Relaxed structures from a DFT study of these cases:
- tricarbonyl(trimethylenemethane)ruthenium adsorbed on a full inhibitor layer of butylphosphonic acid (bound by BuPO3H2 + OH* → PC4H10O3* + H2O; 4.5 per nm²) on hydroxylated monoclinic ZrO2(-111), with 4.5 bridging OH per nm²
- the reaction [C4H11O3P]* + Ru(tmm)(CO)3 → [C4H11O3P]Ru(tmm)(CO)2* + CO (Ru(tmm)(CO)3 = tricarbonyl(trimethylenemethane)ruthenium) at a full inhibitor layer of butylphosphonic acid (bound by BuPO3H2 + OH* → PC4H10O3* + H2O; 4.5 per nm²) on hydroxylated monoclinic ZrO2(-111), with 4.5 bridging OH per nm²
- the reaction O-H* + Ru(tmm)(CO)3 → O-Ru(CO)3(tmm·H)* (Ru(tmm)(CO)3 = tricarbonyl(trimethylenemethane)ruthenium) at a full inhibitor layer of butylphosphonic acid (bound by BuPO3H2 + OH* → PC4H10O3* + H2O; 4.5 per nm²) on hydroxylated monoclinic ZrO2(-111), with 4.5 bridging OH per nm²
- the reaction Ru(tmm)(CO)3 → Ru(tmm)(CO)2* + CO (Ru(tmm)(CO)3 = tricarbonyl(trimethylenemethane)ruthenium) at a full inhibitor layer of butylphosphonic acid (bound by BuPO3H2 + OH* → PC4H10O3* + H2O; 4.5 per nm²) on hydroxylated monoclinic ZrO2(-111), with 4.5 bridging OH per nm²
- tricarbonyl(trimethylenemethane)ruthenium adsorbed on a full inhibitor layer of butylphosphonic acid (bound by BuPO3H2 + OH* → PC4H10O3* + H2O; 4.5 per nm²), less one molecule per cell, on hydroxylated monoclinic ZrO2(-111), with 4.5 bridging OH per nm²
- the reaction [C4H11O3P]* + Ru(tmm)(CO)3 → [C4H11O3P]Ru(tmm)(CO)2* + CO (Ru(tmm)(CO)3 = tricarbonyl(trimethylenemethane)ruthenium) at a full inhibitor layer of butylphosphonic acid (bound by BuPO3H2 + OH* → PC4H10O3* + H2O; 4.5 per nm²), less one molecule per cell, on hydroxylated monoclinic ZrO2(-111), with 4.5 bridging OH per nm²
- the reaction O-H* + Ru(tmm)(CO)3 → O-Ru(CO)3(tmm·H)* (Ru(tmm)(CO)3 = tricarbonyl(trimethylenemethane)ruthenium) at a full inhibitor layer of butylphosphonic acid (bound by BuPO3H2 + OH* → PC4H10O3* + H2O; 4.5 per nm²), less one molecule per cell, on hydroxylated monoclinic ZrO2(-111), with 4.5 bridging OH per nm²
- the reaction Ru(tmm)(CO)3 → Ru(tmm)(CO)2* + CO (Ru(tmm)(CO)3 = tricarbonyl(trimethylenemethane)ruthenium) at a full inhibitor layer of butylphosphonic acid (bound by BuPO3H2 + OH* → PC4H10O3* + H2O; 4.5 per nm²), less one molecule per cell, on hydroxylated monoclinic ZrO2(-111), with 4.5 bridging OH per nm²

They can include metastable forms and reference structures, such as a clean host or a free molecule. Learned potentials proposed many of the starting structures, and made any amorphous part.

A slab (C24H66O90P6Zr36), relaxed in r2SCAN+rVV10 with the first 45 atoms held:
222
Lattice="11.9703 0 0 -4.9808 11.1149 0 0 0 32.5" pbc="T T F"
H 0.136 2.003 6.001
H 6.455 5.707 6.001
H 0.808 9.414 6
H 7.439 2.711 6.131
H 1.79 6.416 6.131
H -3.862 10.115 6.135
O -0.314 2.757 6.399
O 6.005 6.461 6.4
O 0.357 10.167 6.4
O 7.946 3.331 6.665
O 2.297 7.037 6.664
O -3.355 10.739 6.665
O 10.665 0.424 7.316
O 5.014 4.129 7.315
O -0.636 7.834 7.316
O 4.149 0.677 7.63
O 8.146 0.699 7.563
Zr 9.684 2.355 7.648
O -1.501 4.382 7.631
O 2.496 4.404 7.561
Zr 4.033 6.059 7.648
O -3.155 8.109 7.562
O 4.819 8.087 7.63
Zr -1.617 9.764 7.648
Zr 3.741 2.632 8.046
Zr -1.91 6.337 8.046
Zr 4.411 10.042 8.046
Zr 6.226 0.108 8.101
Zr 0.575 3.813 8.1
Zr 6.894 7.518 8.101
O 1.751 2.014 8.175
O 8.07 5.719 8.178
O 2.42 9.424 8.178
Zr 0.501 0.4 8.405
Zr 6.821 4.106 8.405
Zr 1.17 7.811 8.405
O 5.89 2.14 8.743
O 0.24 5.845 8.743
O 6.559 9.55 8.743
O -0.659 2.231 9.026
O 5.661 5.936 9.027
O 0.01 9.641 9.027
O 8.57 3.07 9.241
O 2.919 6.775 9.241
O -2.731 10.48 9.241
O 3.801 3.037 9.98
O -1.848 6.708 9.99
O 4.463 10.433 9.98
O 6.672 0.19 10.316
O 1.026 3.913 10.325
O 7.349 7.592 10.313
O 0.24 0.313 10.54
O 6.567 4.022 10.542
O 0.91 7.72 10.537
Zr 5.547 2.049 10.882
Zr -0.105 5.753 10.892
Zr 6.21 9.447 10.861
O 4.918 7.868 11.034
O 4.249 0.468 11.061
O -1.402 4.16 11.074
Zr 6.064 6.042 11.139
Zr 0.396 9.745 11.139
Zr -0.259 2.341 11.152
Zr 2.973 7.254 11.249
Zr -2.683 10.95 11.232
Zr 8.616 3.523 11.26
O 9.765 1.722 11.429
O 4.104 5.467 11.423
O -1.554 9.144 11.402
Zr 8.432 0.162 11.588
Zr 2.802 3.886 11.586
Zr -2.841 7.553 11.592
O 1.826 1.874 11.813
O 2.441 9.275 11.848
O 8.124 5.564 11.867
O 7.309 1.982 12.099
O 1.678 5.716 12.121
O -3.99 9.384 12.069
O 4.534 2.977 12.439
O 5.146 10.255 12.442
O -1.111 6.618 12.478
O -0.136 2.82 13.197
O 6.138 6.481 13.19
O 0.437 10.141 13.204
O 8.904 3.639 13.43
O -2.351 11.057 13.412
O 3.347 7.464 13.499
O 8.106 0.005 13.698
O 2.458 3.755 13.718
O -3.206 7.491 13.694
O 0.179 0.188 13.908
Zr 1.567 1.737 13.923
Zr 7.872 5.431 13.985
Zr 2.144 9.171 13.96
O 0.891 7.575 14.164
O 6.527 3.89 14.323
Zr -3.655 9.487 14.253
O 5.682 1.454 14.408
Zr 7.641 2.044 14.443
Zr 2.016 5.771 14.369
Zr 5.248 10.814 14.41
Zr 4.537 3.319 14.469
Zr -1.117 7.094 14.533
Zr -1.347 3.64 14.627
O 6.397 8.914 14.649
O 0.152 5.084 14.692
Zr 5.054 7.259 14.701
Zr -0.687 11.009 14.708
O 9.777 1.657 14.757
O 4.068 5.401 14.892
O -1.627 9.102 14.936
O -2.333 5.477 15.007
O 3.287 1.716 15.066
O 3.923 9.16 15.319
O 6.982 6.368 15.72
O 1.279 9.799 15.814
O 0.715 1.834 15.942
O -3.558 10.529 16.208
O 7.424 0.861 16.267
O 8.261 3.326 16.262
H 3.914 9.179 16.285
O 10.962 0.011 16.538
O 1.873 6.35 16.493
O -0.573 7.074 16.614
P 0.446 0.491 16.703
H 1.767 2.748 16.67
O 4.911 0.327 16.834
O -1.281 3.466 16.767
O 4.823 3.458 16.761
P 1.414 11.003 16.781
O 5.124 7.269 16.947
O 2.298 3.487 17.1
P 6.462 6.569 17.153
H 9.906 0.998 17.272
P 9.306 3.081 17.333
H 5.849 4.492 17.348
P 0.609 6.461 17.348
H -0.321 4.459 17.461
H 8.612 7.381 17.735
H 4.265 1.169 17.763
P 3.685 3.245 17.752
O 9.402 1.619 17.878
O 6.359 5.194 17.871
O 0.2 5.1 18.022
H 7.346 8.56 18.01
H 3.153 8.879 18.058
C 7.608 7.507 18.162
H 4.051 10.382 18.192
C 0.751 0.9 18.432
O 3.776 1.836 18.398
H 0.698 1.992 18.5
C 1.915 10.62 18.452
H 1.794 0.637 18.627
H 9.339 5.035 18.596
H 1.516 8.257 18.587
C 3.209 9.826 18.61
H 3.578 5.399 18.686
C 9.036 4.009 18.833
C 0.92 7.394 18.847
H 7.007 0.488 18.926
H -0.911 8.502 18.86
H 1.079 10.123 18.946
H 7.966 4.032 19.043
C 3.748 4.401 19.106
H 6.747 10.329 19.34
H 10.8 0.692 19.384
C 11.81 0.292 19.49
H 4.774 4.385 19.485
H 1.533 6.756 19.492
C -0.378 7.825 19.537
H -1.027 6.95 19.665
C 7.601 7.123 19.653
H 5.459 8.733 19.7
H -1.092 3.341 19.765
H 8.191 6.219 19.786
H 4.216 7.5 19.776
H 1.748 4.314 19.922
C 9.821 3.462 20.027
H 6.591 6.866 19.983
H -2.871 8.587 20.125
C 3.489 9.51 20.077
C 2.769 4.07 20.235
C 4.551 8.438 20.225
H 9.444 2.464 20.269
H 2.79 2.994 20.436
C 8.155 8.226 20.543
H 7.475 9.075 20.519
H 2.565 9.178 20.56
H 3.791 10.43 20.589
H 0.453 9.388 20.782
C 0.362 0.599 20.89
C -0.179 8.501 20.896
H 1.35 0.139 21.02
H 0.523 1.681 20.969
H -1.763 5.312 21.033
H -1.145 8.874 21.245
C 9.708 4.361 21.251
H 3.129 5.895 21.326
H 4.806 8.249 21.271
H 8.654 4.603 21.432
C 3.13 4.815 21.517
H 1.412 7.245 21.695
H 4.16 4.562 21.794
H 10.41 0.61 21.887
C 11.393 0.145 21.999
C 0.411 7.589 21.961
C 8.342 7.79 21.989
H 6.266 10.177 21.984
H -0.213 6.702 22.103
H -2.865 7.015 22.081
H -0.638 3.401 22.322
H 1.165 4.773 22.423
H 7.411 7.386 22.396
C -1.664 3.731 22.5
H -3.328 8.63 22.62
C 2.19 4.487 22.666
H 9.731 2.855 22.807
H 2.194 3.414 22.878
H 0.486 8.099 22.924
H 11.776 0.417 22.985
H -1.65 4.432 23.338
H 2.471 5.011 23.582

A slab (C24H66O90P6Zr36), relaxed in r2SCAN+rVV10 with the first 45 atoms held:
222
Lattice="11.9703 0 0 -4.9808 11.1149 0 0 0 32.5" pbc="T T F"
H 0.136 2.003 6.001
H 6.455 5.707 6.001
H 0.808 9.414 6
H 7.439 2.711 6.131
H 1.79 6.416 6.131
H -3.862 10.115 6.135
O -0.314 2.757 6.399
O 6.005 6.461 6.4
O 0.357 10.167 6.4
O 7.946 3.331 6.665
O 2.297 7.037 6.664
O -3.355 10.739 6.665
O 10.665 0.424 7.316
O 5.014 4.129 7.315
O -0.636 7.834 7.316
O 4.149 0.677 7.63
O 8.146 0.699 7.563
Zr 9.684 2.355 7.648
O -1.501 4.382 7.631
O 2.496 4.404 7.561
Zr 4.033 6.059 7.648
O -3.155 8.109 7.562
O 4.819 8.087 7.63
Zr -1.617 9.764 7.648
Zr 3.741 2.632 8.046
Zr -1.91 6.337 8.046
Zr 4.411 10.042 8.046
Zr 6.226 0.108 8.101
Zr 0.575 3.813 8.1
Zr 6.894 7.518 8.101
O 1.751 2.014 8.175
O 8.07 5.719 8.178
O 2.42 9.424 8.178
Zr 0.501 0.4 8.405
Zr 6.821 4.106 8.405
Zr 1.17 7.811 8.405
O 5.89 2.14 8.743
O 0.24 5.845 8.743
O 6.559 9.55 8.743
O -0.659 2.231 9.026
O 5.661 5.936 9.027
O 0.01 9.641 9.027
O 8.57 3.07 9.241
O 2.919 6.775 9.241
O -2.731 10.48 9.241
O 3.808 3.039 9.981
O -1.842 6.725 9.99
O 4.466 10.436 9.978
O 6.673 0.196 10.319
O 1.028 3.915 10.319
O 7.354 7.598 10.318
O 0.236 0.308 10.536
O 6.57 4.021 10.547
O 0.908 7.723 10.535
Zr 5.55 2.051 10.883
Zr -0.108 5.753 10.891
Zr 6.208 9.449 10.867
O 4.248 0.471 11.05
O -1.407 4.162 11.041
O 4.914 7.865 11.008
Zr -0.265 2.34 11.142
Zr 6.069 6.042 11.137
Zr 0.391 9.749 11.14
Zr 2.975 7.256 11.243
Zr -2.684 10.962 11.233
Zr 8.624 3.528 11.266
O 9.762 1.718 11.434
O 4.108 5.463 11.436
O -1.55 9.156 11.421
Zr 8.432 0.155 11.586
Zr 2.801 3.88 11.581
Zr -2.834 7.558 11.6
O 1.81 1.882 11.804
O 2.423 9.278 11.848
O 8.143 5.568 11.861
O 7.307 1.984 12.116
O 1.679 5.713 12.107
O -3.974 9.39 12.07
O 5.107 10.213 12.442
O 4.523 2.952 12.451
O -1.106 6.616 12.489
O -0.155 2.848 13.17
O 6.17 6.526 13.159
O 0.428 10.155 13.226
O 2.662 0.008 13.434
O 8.938 3.651 13.434
O 3.343 7.468 13.477
O 8.084 0.011 13.698
O 2.471 3.75 13.716
O -3.18 7.504 13.708
O 0.148 0.189 13.781
Zr 1.499 1.758 13.92
Zr 7.911 5.446 13.978
Zr 2.145 9.173 13.958
O 6.529 3.914 14.209
O 0.891 7.58 14.164
Zr -3.659 9.527 14.244
Zr 2.029 5.768 14.328
Zr 7.636 2.063 14.403
Zr 5.235 10.834 14.416
O 5.662 1.475 14.466
Zr 4.578 3.38 14.467
Zr -1.101 7.076 14.554
O 6.423 8.935 14.643
O 9.721 1.668 14.748
Zr -1.317 3.604 14.693
O 0.168 5.077 14.68
Zr 5.07 7.289 14.661
Zr -0.689 10.978 14.742
O 4.106 5.413 14.845
O -2.309 5.467 15.029
O -1.624 9.106 14.976
O 3.231 1.763 15.183
O 3.922 9.171 15.3
O 6.958 6.38 15.663
O 0.457 1.96 15.754
O 1.261 9.794 15.816
O -3.535 10.77 16.074
H 2.936 2.144 16.175
O 8.166 3.425 16.224
O 7.456 0.81 16.305
H 3.97 9.156 16.266
O 1.966 6.306 16.417
O 5.971 11.092 16.456
P 0.352 0.635 16.594
O -0.502 6.96 16.652
O 4.906 0.35 16.846
O 5.013 3.539 16.765
P 1.385 10.977 16.805
O -1.396 3.464 16.853
O 5.144 7.372 16.891
P 6.481 6.671 17.098
H 8.457 1.269 17.346
O 2.681 2.812 17.284
H 5.899 4.584 17.33
P 0.719 6.332 17.309
P 9.145 3.251 17.379
H -0.251 4.335 17.43
H -3.296 7.353 17.688
H 7.53 8.693 17.677
P 4.007 3.197 17.89
O 0.427 4.907 17.889
O 6.371 5.337 17.867
O 8.984 1.825 18.004
C 7.667 7.655 18.002
H 4.678 1.246 18.172
C 0.681 1.07 18.308
H 0.69 2.161 18.331
H 3.991 10.454 18.331
H 3.146 8.916 18.43
H 1.715 0.771 18.505
H 9.249 5.324 18.512
C 1.829 10.635 18.499
H 3.505 5.401 18.562
H 1.026 8.282 18.551
O 4.597 2.028 18.783
C 8.95 4.311 18.8
C 1.096 7.229 18.815
C 3.15 9.942 18.811
H 6.815 0.524 18.944
H 7.889 4.335 19.039
H 0.99 10.116 18.968
C 3.831 4.503 19.095
H 2.136 7.031 19.087
H 10.705 0.889 19.214
C 11.723 0.537 19.392
H 6.697 10.558 19.363
H 4.826 4.711 19.494
C 7.477 7.506 19.514
H -0.874 6.976 19.66
H -1.155 3.892 19.833
H 7.654 6.468 19.8
H 6.431 7.705 19.762
H 1.854 4.107 19.867
C 9.738 3.825 20.02
C 0.169 6.911 19.988
H -3.715 9.452 20.03
H 9.511 2.771 20.199
C 2.886 4.105 20.231
H -2.548 8.161 20.165
H 0.323 5.872 20.298
C -3.599 8.413 20.35
C 3.341 9.934 20.327
H 4.177 7.939 20.436
H 5.375 9.236 20.444
H 3.107 3.08 20.544
H 0.321 2.113 20.723
H 3.599 10.948 20.651
C 0.247 1.019 20.755
C 4.389 8.948 20.804
H 2.382 9.702 20.796
H 1.272 0.662 20.915
H 0.147 8.867 20.886
H -2.279 5.67 21.122
H 2.751 6.046 21.159
C 0.404 7.841 21.174
C 9.373 4.632 21.262
H 8.281 4.655 21.363
C 3.028 5.024 21.439
H 1.474 7.849 21.406
H 4.084 5.069 21.735
H 10.309 0.936 21.778
C 8.051 8.284 21.834
C 11.34 0.605 21.926
H 4.435 8.906 21.895
H 6.998 8.504 22.023
H 6.345 10.637 22.049
H 8.234 7.267 22.189
H -1.447 7.469 22.245
H 1.13 4.494 22.328
H -0.903 3.964 22.44
C -0.372 7.449 22.423
H -3.32 8.967 22.44
C 9.984 4.065 22.534
C 2.183 4.559 22.614
H 9.584 3.071 22.748
H -0.108 6.44 22.745
H -0.275 1.041 22.862
H 2.492 3.565 22.946
H -0.161 8.13 23.25
H 9.782 4.702 23.398
H 2.255 5.237 23.466

A slab (C31H72O93P6RuZr36), relaxed in r2SCAN+rVV10 with the first 45 atoms held:
239
Lattice="11.9703 0 0 -4.9808 11.1149 0 0 0 35" pbc="T T F"
H 0.136 2.003 6.001
H 6.455 5.707 6.001
H 0.808 9.414 6
H 7.439 2.711 6.131
H 1.79 6.416 6.131
H -3.862 10.115 6.135
O -0.314 2.757 6.399
O 6.005 6.461 6.4
O 0.357 10.167 6.4
O 7.946 3.331 6.665
O 2.297 7.037 6.664
O -3.355 10.739 6.665
O 10.665 0.424 7.316
O 5.014 4.129 7.315
O -0.636 7.834 7.316
O 4.149 0.677 7.63
O 8.146 0.699 7.563
Zr 9.684 2.355 7.648
O -1.501 4.382 7.631
O 2.496 4.404 7.561
Zr 4.033 6.059 7.648
O -3.155 8.109 7.562
O 4.819 8.087 7.63
Zr -1.617 9.764 7.648
Zr 3.741 2.632 8.046
Zr -1.91 6.337 8.046
Zr 4.411 10.042 8.046
Zr 6.226 0.108 8.101
Zr 0.575 3.813 8.1
Zr 6.894 7.518 8.101
O 1.751 2.014 8.175
O 8.07 5.719 8.178
O 2.42 9.424 8.178
Zr 0.501 0.4 8.405
Zr 6.821 4.106 8.405
Zr 1.17 7.811 8.405
O 5.89 2.14 8.743
O 0.24 5.845 8.743
O 6.559 9.55 8.743
O -0.659 2.231 9.026
O 5.661 5.936 9.027
O 0.01 9.641 9.027
O 8.57 3.07 9.241
O 2.919 6.775 9.241
O -2.731 10.48 9.241
O 3.805 3.035 9.983
O -1.845 6.721 9.988
O 4.465 10.435 9.976
O 6.671 0.192 10.316
O 1.028 3.911 10.32
O 7.351 7.598 10.318
O 0.237 0.309 10.536
O 6.568 4.023 10.546
O 0.909 7.72 10.536
Zr 5.55 2.049 10.885
Zr -0.11 5.752 10.888
Zr 6.212 9.45 10.863
O 4.917 7.864 11.019
O 4.249 0.471 11.057
Zr -0.261 2.337 11.137
O -1.406 4.161 11.054
Zr 6.064 6.044 11.144
Zr 0.393 9.745 11.141
Zr 2.978 7.255 11.243
Zr -2.682 10.959 11.24
Zr 8.617 3.528 11.264
O 9.763 1.721 11.43
O 4.106 5.461 11.432
O -1.551 9.154 11.42
Zr 8.429 0.16 11.581
Zr 2.803 3.871 11.586
Zr -2.84 7.56 11.596
O 1.815 1.873 11.81
O 2.431 9.275 11.847
O 8.129 5.573 11.865
O 7.305 1.984 12.107
O 1.683 5.707 12.107
O -3.979 9.395 12.074
O 5.118 10.227 12.432
O 4.535 2.969 12.453
O -1.116 6.611 12.476
O -0.139 2.837 13.167
O 6.15 6.5 13.19
O 0.427 10.15 13.213
O 8.908 3.651 13.427
O 2.658 0.003 13.457
O 3.357 7.46 13.492
O 8.091 0.006 13.688
O 2.475 3.733 13.725
O -3.192 7.511 13.701
O 0.153 0.179 13.821
Zr 1.499 1.751 13.936
Zr 7.892 5.448 13.984
Zr 2.143 9.168 13.956
O 0.882 7.584 14.117
O 6.531 3.907 14.298
Zr 2.038 5.775 14.309
Zr -3.667 9.516 14.264
O 5.646 1.471 14.424
Zr 7.64 2.049 14.434
Zr 5.223 10.822 14.398
Zr 4.574 3.354 14.478
Zr -1.105 7.09 14.532
Zr -1.329 3.634 14.632
O 6.398 8.928 14.65
O 9.755 1.67 14.715
O 0.187 5.081 14.659
Zr 5.067 7.27 14.713
Zr -0.66 10.966 14.754
O 4.1 5.387 14.868
O -2.309 5.476 14.99
O -1.631 9.105 14.981
O 3.226 1.734 15.216
O 3.91 9.157 15.314
O 7.019 6.396 15.712
O 0.529 1.889 15.815
O 1.222 9.839 15.775
O 7.465 0.841 16.24
H 2.99 1.96 16.229
O 8.246 3.362 16.248
O -3.616 10.648 16.166
H 3.896 9.193 16.28
O 2.002 6.472 16.376
O 10.878 0.018 16.488
P 0.337 0.586 16.649
O -0.511 6.933 16.595
O 4.948 3.432 16.802
O -1.3 3.508 16.757
P 1.415 11.03 16.771
O 4.945 0.42 16.866
O 5.139 7.237 16.932
P 0.746 6.381 17.249
P 6.488 6.558 17.152
H 9.756 1.048 17.3
P 9.287 3.16 17.335
H -0.12 4.342 17.314
H 5.91 4.448 17.31
O 2.76 2.432 17.508
O 0.595 4.896 17.733
O 6.421 5.172 17.837
H 8.611 7.347 17.825
O 9.34 1.707 17.918
P 4.011 3.1 17.979
H 2.983 8.738 17.976
H 7.358 8.546 18.052
H 4.028 10.16 18.099
C 7.594 7.488 18.206
O -1.773 9.301 18.224
H 3.282 5.287 18.284
C 0.558 0.996 18.385
C 1.931 10.578 18.415
H 4.835 1.251 18.518
H 0.391 2.074 18.458
H 9.313 5.178 18.477
C 3.146 9.672 18.529
H 1.618 0.863 18.6
H 0.856 8.308 18.576
C 9.101 4.154 18.8
C 0.922 7.247 18.809
C -1.574 10.236 18.821
H 7.12 0.422 18.903
H 1.076 10.149 18.945
O 4.8 2.105 19.007
C 3.692 4.542 18.975
H 8.06 4.136 19.12
H -1.141 6.82 19.149
H 1.906 7.054 19.24
H 6.736 10.29 19.213
H 10.636 0.542 19.327
H 4.661 4.923 19.298
C 11.684 0.249 19.409
H -0.884 3.843 19.606
H 4.261 7.386 19.611
H 5.431 8.692 19.624
C -0.22 6.831 19.743
C 7.494 7.078 19.69
C 10.046 3.717 19.925
H 1.752 4.227 19.877
H 8.092 6.184 19.851
H 6.47 6.789 19.937
H 7.695 2.386 20.049
C 3.424 9.335 19.987
H 9.913 2.649 20.113
H -0.047 5.799 20.053
C 4.532 8.318 20.112
C 2.799 4.279 20.191
H -3.012 8.476 20.412
H 2.507 8.965 20.454
H 7.32 9.04 20.536
H 3.686 10.253 20.523
H 3.046 3.303 20.609
H 6.235 4.368 20.596
C 7.944 8.158 20.66
H -0.308 8.756 20.723
C 0.221 0.549 20.817
H 0.382 1.629 20.908
H 1.209 0.094 20.95
C 7.481 2.013 21.041
H 2.434 6.237 21.009
C -0.454 7.703 20.978
H -1.889 5.523 21.099
C 9.807 4.475 21.225
H 4.773 8.093 21.153
C 2.997 5.342 21.273
H 4.045 5.65 21.278
H -1.505 7.611 21.253
H 8.082 1.176 21.374
Ru 5.303 1.748 21.382
H 8.74 4.469 21.456
C 6.041 3.906 21.558
C 0.639 11.069 21.718
H 10.282 0.591 21.834
C 11.25 0.092 21.922
H 6.085 10.131 21.884
C 6.907 2.878 22.014
H -0.327 3.781 22.145
H 1.419 7.561 22.097
C 7.872 7.701 22.11
C 3.588 1.662 22.177
C 0.359 7.335 22.209
O 1.063 10.108 22.199
H 5.529 4.512 22.294
H 8.512 6.834 22.292
C -1.391 3.866 22.384
H 0.257 6.269 22.42
H 6.852 7.411 22.375
H 10.216 2.859 22.604
H 1.626 4.423 22.694
C 2.616 4.882 22.671
O 2.639 1.509 22.812
H -3.789 8.496 22.791
H 11.658 0.327 22.907
H 3.322 4.134 23.037
H 0.008 7.888 23.08
C 6.397 2.176 23.17
H -1.484 4.463 23.293
H 2.611 5.715 23.376
H 6.962 1.336 23.561
H 5.839 2.74 23.908
